Relaxed crystal structures

BaPtCu (P63/mmc), relaxed in r2SCAN:
{"group": "P6_3/mmc", "cell": {"a": 4.362, "c": 8.963}, "sites": [["Ba", "2a", 0, 0, 0], ["Cu", "2c", "1/3", "2/3", 0.25], ["Pt", "2d", "1/3", "2/3", 0.75]]}

LaCuC (P42/mmc), relaxed in r2SCAN:
{"group": "P4_2/mmc", "cell": {"a": 3.819, "c": 7.442}, "sites": [["La", "2e", 0, 0, 0.25], ["Cu", "2b", 0.5, 0.5, 0], ["C", "2c", 0, 0.5, 0]]}

YCuC (P42/mmc), relaxed in r2SCAN:
{"group": "P4_2/mmc", "cell": {"a": 3.745, "c": 6.759}, "sites": [["Y", "2e", 0, 0, 0.25], ["Cu", "2b", 0.5, 0.5, 0], ["C", "2c", 0, 0.5, 0]]}

BaCuC (C2/m), relaxed in r2SCAN:
{"group": "C2/m", "cell": {"a": 7.776, "b": 4.317, "c": 8.678, "beta": 102.95}, "sites": [["Ba", "4i", 0.4344, 0, 0.2299], ["Cu", "4i", 0.1652, 0, 0.502], ["C", "4i", 0.0745, 0, 0.0472]]}

SrCuC (C2/m), relaxed in r2SCAN:
{"group": "C2/m", "cell": {"a": 7.422, "b": 4.079, "c": 8.36, "beta": 102.71}, "sites": [["Sr", "4i", 0.4322, 0, 0.2248], ["Cu", "4i", 0.1645, 0, 0.5043], ["C", "4i", 0.0784, 0, 0.0477]]}

SrCu (R-3m), relaxed in r2SCAN:
{"group": "R-3m", "cell": {"a": 4.299, "c": 23.409}, "sites": [["Sr", "6c", 0, 0, 0.0851], ["Cu", "6c", 0, 0, 0.3331]]}

LaCuC (C2/m), relaxed in r2SCAN:
{"group": "C2/m", "cell": {"a": 7.522, "b": 4.016, "c": 7.725, "beta": 104}, "sites": [["La", "4i", 0.4186, 0, 0.2121], ["Cu", "4i", 0.1601, 0, 0.494], ["C", "4i", 0.0849, 0, 0.0483]]}

AcCuC (C2/m), relaxed in r2SCAN:
{"group": "C2/m", "cell": {"a": 7.649, "b": 4.125, "c": 8.183, "beta": 103.62}, "sites": [["Ac", "4i", 0.4229, 0, 0.2204], ["Cu", "4i", 0.1626, 0, 0.5], ["C", "4i", 0.0828, 0, 0.044]]}
